Relaxed structures: F-43m AlAs(111)B on P-3m1 La2O3(0001)

4 cells of AlAs(111)B on 4 of La2O3(0001), with [01-1] along [11-20]; the film is strained by −2.1% and −2.1% in the plane and +1.1% along its normal. The learned potential PET-MAD placed the film on the substrate, for up to three pairs of terminations. DFT then relaxed up to 6 Å on each side of the interface, with the rest of the substrate held and the rest of the film rigid, and the same atoms of each slab alone.

The interface (28 Al, 28 As, 24 La and 36 O atoms), relaxed in r2SCAN+rVV10:
116
Lattice="7.8482 0 0 -3.9241 6.7967 0 0 0 53.76" pbc="T T F"
O -0.001 2.262 7.23
O 3.923 2.262 7.23
O -1.963 5.66 7.23
O 1.961 5.66 7.23
La 1.959 1.127 7.858
La 5.883 1.127 7.858
La -0.003 4.525 7.858
La 3.921 4.525 7.858
O 0.003 0.007 9.393
O 3.927 0.007 9.393
O -1.959 3.405 9.393
O 1.965 3.405 9.393
La -0.003 2.263 10.887
La 3.921 2.263 10.887
La -1.965 5.662 10.887
La 1.959 5.662 10.887
O 1.964 1.134 11.56
O 5.888 1.134 11.56
O 0.002 4.532 11.56
O 3.926 4.532 11.56
O 0 2.266 13.326
O 3.924 2.266 13.326
O -1.962 5.664 13.326
O 1.962 5.664 13.326
La 1.962 1.133 13.984
La 5.886 1.133 13.984
La 0 4.531 13.984
La 3.924 4.531 13.984
O 0 0 15.475
O 3.924 0 15.475
O -1.962 3.398 15.475
O 1.962 3.398 15.475
La 0 2.266 16.966
La 3.924 2.266 16.966
La -1.962 5.664 16.966
La 1.962 5.664 16.966
O 1.962 1.133 17.624
O 5.886 1.133 17.624
O 0 4.531 17.624
O 3.924 4.531 17.624
O 0 2.232 19.398
O -1.992 5.681 19.397
O 1.991 5.681 19.397
O 3.924 2.266 19.451
La 1.958 1.13 20.073
La 5.89 1.13 20.073
La 0 4.532 20.056
La 3.924 4.537 20.072
O 3.923 6.795 21.541
O -1.837 3.474 21.554
O 1.835 3.474 21.554
O -0.003 6.651 21.553
La -0.001 2.222 22.997
La -2.003 5.689 22.997
La 2.003 5.689 22.997
La 3.923 2.269 23.179
O 1.95 1.129 23.486
O 5.896 1.129 23.485
O 3.923 4.547 23.491
O 0 4.534 23.894
Al -0.001 4.535 25.61
As 3.924 2.271 26.445
As 0 2.305 26.551
As -1.932 5.652 26.551
As 1.931 5.652 26.551
Al -0.001 0.004 27.38
Al 3.924 0.111 27.519
Al 2.053 3.35 27.519
Al 5.795 3.351 27.519
As -0.001 0.005 29.847
As -1.965 3.402 29.95
As 1.963 3.402 29.95
As 3.923 0.007 29.95
Al 1.961 1.138 30.779
Al 5.885 1.138 30.779
Al -0.001 4.536 30.779
Al 3.923 4.536 30.779
As 1.961 1.138 33.232
As 5.886 1.138 33.232
As -0.001 4.536 33.232
As 3.923 4.536 33.232
Al -0.001 2.271 34.088
Al 3.923 2.271 34.088
Al -1.963 5.669 34.088
Al 1.961 5.669 34.088
As -0.001 2.271 36.54
As 3.923 2.271 36.54
As -1.963 5.669 36.54
As 1.961 5.669 36.54
Al -0.001 0.005 37.396
Al 3.923 0.005 37.396
Al -1.963 3.404 37.396
Al 1.961 3.404 37.396
As -0.001 0.005 39.849
As 3.923 0.005 39.849
As -1.963 3.404 39.849
As 1.961 3.404 39.849
Al 1.961 1.138 40.705
Al 5.885 1.138 40.705
Al -0.001 4.536 40.705
Al 3.923 4.536 40.705
As 1.978 1.133 43.143
As 5.876 1.134 43.142
As 0.004 4.557 43.142
As 3.926 4.539 43.157
Al 0.003 2.276 43.942
Al 3.927 2.268 44.065
Al -1.955 5.674 44.064
Al 1.962 5.677 44.066
As 0.004 2.273 46.443
As 3.928 1.965 46.528
As -1.691 5.824 46.527
As 1.702 5.823 46.528
Al 2.12 3.493 46.569
Al 5.736 3.493 46.565
Al 3.929 6.627 46.562

The strained slab of F-43m AlAs(111)B alone (28 Al and 28 As atoms), relaxed in r2SCAN+rVV10:
56
Lattice="7.8482 0 0 -3.9241 6.7967 0 0 0 34.56" pbc="T T F"
Al -0.001 4.541 6.839
As 3.922 2.272 7.559
As -0.001 2.357 7.807
As -1.892 5.63 7.808
As 1.889 5.63 7.81
Al -0.001 0.009 8.441
Al 3.922 0.173 8.732
Al 2.104 3.322 8.731
Al 5.741 3.322 8.731
As -0.001 0.006 10.97
As 3.923 0.008 11.155
As -1.965 3.403 11.155
As 1.964 3.403 11.155
Al 1.961 1.139 11.964
Al 5.885 1.139 11.964
Al -0.001 4.537 11.964
Al 3.923 4.537 11.964
As 1.961 1.139 14.416
As 5.885 1.139 14.416
As -0.001 4.537 14.416
As 3.923 4.537 14.416
Al -0.001 2.271 15.272
Al 3.923 2.271 15.272
Al -1.963 5.67 15.272
Al 1.961 5.67 15.272
As -0.001 2.271 17.725
As 3.923 2.271 17.725
As -1.963 5.67 17.725
As 1.961 5.67 17.725
Al -0.001 0.006 18.581
Al 3.923 0.006 18.581
Al -1.963 3.404 18.581
Al 1.961 3.404 18.581
As -0.001 0.006 21.033
As 3.923 0.006 21.033
As -1.963 3.404 21.033
As 1.961 3.404 21.033
Al 1.961 1.139 21.889
Al 5.885 1.139 21.889
Al -0.001 4.537 21.889
Al 3.923 4.537 21.889
As 1.978 1.134 24.327
As 5.876 1.135 24.327
As 3.926 4.54 24.342
As 0.004 4.558 24.327
Al 0.003 2.277 25.127
Al -1.955 5.675 25.249
Al 3.927 2.269 25.25
Al 1.962 5.677 25.25
As 0.004 2.274 27.627
As 3.928 1.966 27.713
As -1.691 5.825 27.712
As 1.702 5.824 27.713
Al 3.929 6.628 27.747
Al 2.12 3.493 27.754
Al 5.736 3.494 27.75

The interface (28 Al, 28 As, 24 La and 36 O atoms), relaxed in r2SCAN+rVV10:
116
Lattice="7.8482 0 0 -3.9241 6.7967 0 0 0 56" pbc="T T F"
O -0.001 2.262 7.07
O 3.923 2.262 7.07
O -1.963 5.66 7.07
O 1.961 5.66 7.07
La 1.959 1.127 7.698
La 5.883 1.127 7.698
La -0.003 4.525 7.698
La 3.921 4.525 7.698
O 0.003 0.007 9.233
O 3.927 0.007 9.233
O -1.959 3.405 9.233
O 1.965 3.405 9.233
La -0.003 2.263 10.727
La 3.921 2.263 10.727
La -1.965 5.662 10.727
La 1.959 5.662 10.727
O 1.964 1.134 11.4
O 5.888 1.134 11.4
O 0.002 4.532 11.4
O 3.926 4.532 11.4
O 0 2.266 13.166
O 3.924 2.266 13.166
O -1.962 5.664 13.166
O 1.962 5.664 13.166
La 1.962 1.133 13.825
La 5.886 1.133 13.825
La 0 4.531 13.825
La 3.924 4.531 13.825
O 0 0 15.315
O 3.924 0 15.315
O -1.962 3.398 15.315
O 1.962 3.398 15.315
La 0 2.266 16.806
La 3.924 2.266 16.806
La -1.962 5.664 16.806
La 1.962 5.664 16.806
O 1.962 1.133 17.464
O 5.886 1.133 17.464
O 0 4.531 17.464
O 3.924 4.531 17.464
O 0.004 2.265 19.244
O 3.921 2.265 19.245
O -1.962 5.668 19.249
O 1.963 5.664 19.23
La 1.962 1.135 19.915
La 5.887 1.131 19.902
La 0.004 4.532 19.902
La 3.921 4.533 19.903
O -1.96 3.393 21.396
O 1.962 3.43 21.362
O 0.031 6.784 21.367
O 3.895 6.787 21.365
La 1.963 5.667 22.845
La -0.007 2.27 22.894
La 3.936 2.271 22.895
La -1.959 5.658 22.892
O 1.965 1.135 23.409
O 5.888 1.119 23.511
O 0.012 4.54 23.501
O 3.915 4.541 23.499
As -0.051 2.338 26.269
As 4.011 2.336 26.269
As -1.944 5.613 26.269
Al 0.445 0.278 27.352
Al 3.516 0.277 27.352
Al 1.98 2.937 27.354
Al -1.945 3.428 27.352
As 3.972 0.012 29.742
As 7.836 0.013 29.742
As 1.98 3.464 29.743
As -1.944 3.428 29.787
Al 1.98 1.163 30.593
Al 5.904 1.179 30.616
Al 0.003 4.553 30.617
Al 3.957 4.553 30.617
As 1.979 1.161 33.06
As 5.903 1.161 33.06
As 0.017 4.559 33.06
As 3.941 4.559 33.06
Al 0.017 2.294 33.916
Al 3.941 2.294 33.916
Al -1.945 5.692 33.916
Al 1.979 5.692 33.916
As 0.017 2.294 36.368
As 3.941 2.294 36.368
As -1.945 5.692 36.368
As 1.979 5.692 36.368
Al 0.017 0.028 37.224
Al 3.941 0.028 37.224
Al -1.945 3.427 37.224
Al 1.979 3.427 37.224
As 0.017 0.028 39.677
As 3.941 0.028 39.677
As -1.945 3.427 39.677
As 1.979 3.427 39.677
Al 1.979 1.161 40.533
Al 5.903 1.161 40.533
Al 0.017 4.559 40.533
Al 3.941 4.559 40.533
As 1.979 1.161 42.985
As 5.903 1.161 42.985
As 0.017 4.559 42.985
As 3.941 4.559 42.985
Al 0.023 2.298 43.754
Al 3.936 2.298 43.755
Al 1.979 5.686 43.753
Al -1.946 5.693 44.082
As -0.017 2.273 46.161
As 3.978 2.278 46.164
As 1.982 5.742 46.16
Al 1.979 3.434 46.479
As -1.941 5.69 46.86
Al 4.178 0.168 47.369
Al 7.636 0.166 47.368
Al 5.906 3.153 47.369
As 5.909 1.158 48.979

The strained slab of F-43m AlAs(111)B alone (28 Al and 28 As atoms), relaxed in r2SCAN+rVV10:
56
Lattice="7.8482 0 0 -3.9241 6.7967 0 0 0 35.84" pbc="T T F"
As -0.046 2.336 6.563
As 4.005 2.336 6.564
As -1.943 5.624 6.563
Al 0.459 0.288 7.672
Al 3.503 0.287 7.673
Al 1.98 2.925 7.673
Al -1.944 3.431 7.67
As 3.976 0.014 10.061
As 7.835 0.014 10.06
As -1.943 3.431 10.107
As 1.981 3.47 10.061
Al 1.981 1.167 10.912
Al 5.906 1.185 10.936
Al 0.003 4.555 10.937
Al 3.96 4.555 10.937
As 1.983 1.164 13.382
As 5.907 1.164 13.382
As 0.021 4.562 13.382
As 3.945 4.562 13.382
Al 0.021 2.297 14.238
Al 3.945 2.297 14.238
Al -1.941 5.695 14.238
Al 1.983 5.695 14.238
As 0.021 2.296 16.69
As 3.945 2.296 16.69
As -1.941 5.695 16.69
As 1.983 5.695 16.69
Al 0.021 0.031 17.546
Al 3.945 0.031 17.546
Al -1.941 3.429 17.546
Al 1.983 3.429 17.546
As 0.021 0.031 19.999
As 3.945 0.031 19.999
As -1.941 3.429 19.999
As 1.983 3.429 19.999
Al 1.983 1.164 20.855
Al 5.907 1.164 20.855
Al 0.021 4.562 20.855
Al 3.945 4.562 20.855
As 1.983 1.164 23.307
As 5.907 1.164 23.307
As 0.021 4.562 23.307
As 3.945 4.562 23.307
Al 0.027 2.3 24.076
Al 3.94 2.3 24.078
Al 1.983 5.689 24.075
Al -1.942 5.696 24.404
As -0.013 2.276 26.483
As 3.982 2.28 26.486
As 1.986 5.745 26.482
Al 1.983 3.436 26.801
As -1.937 5.693 27.182
Al 4.182 0.171 27.691
Al 7.64 0.169 27.69
Al 5.91 3.156 27.691
As 5.913 1.16 29.301
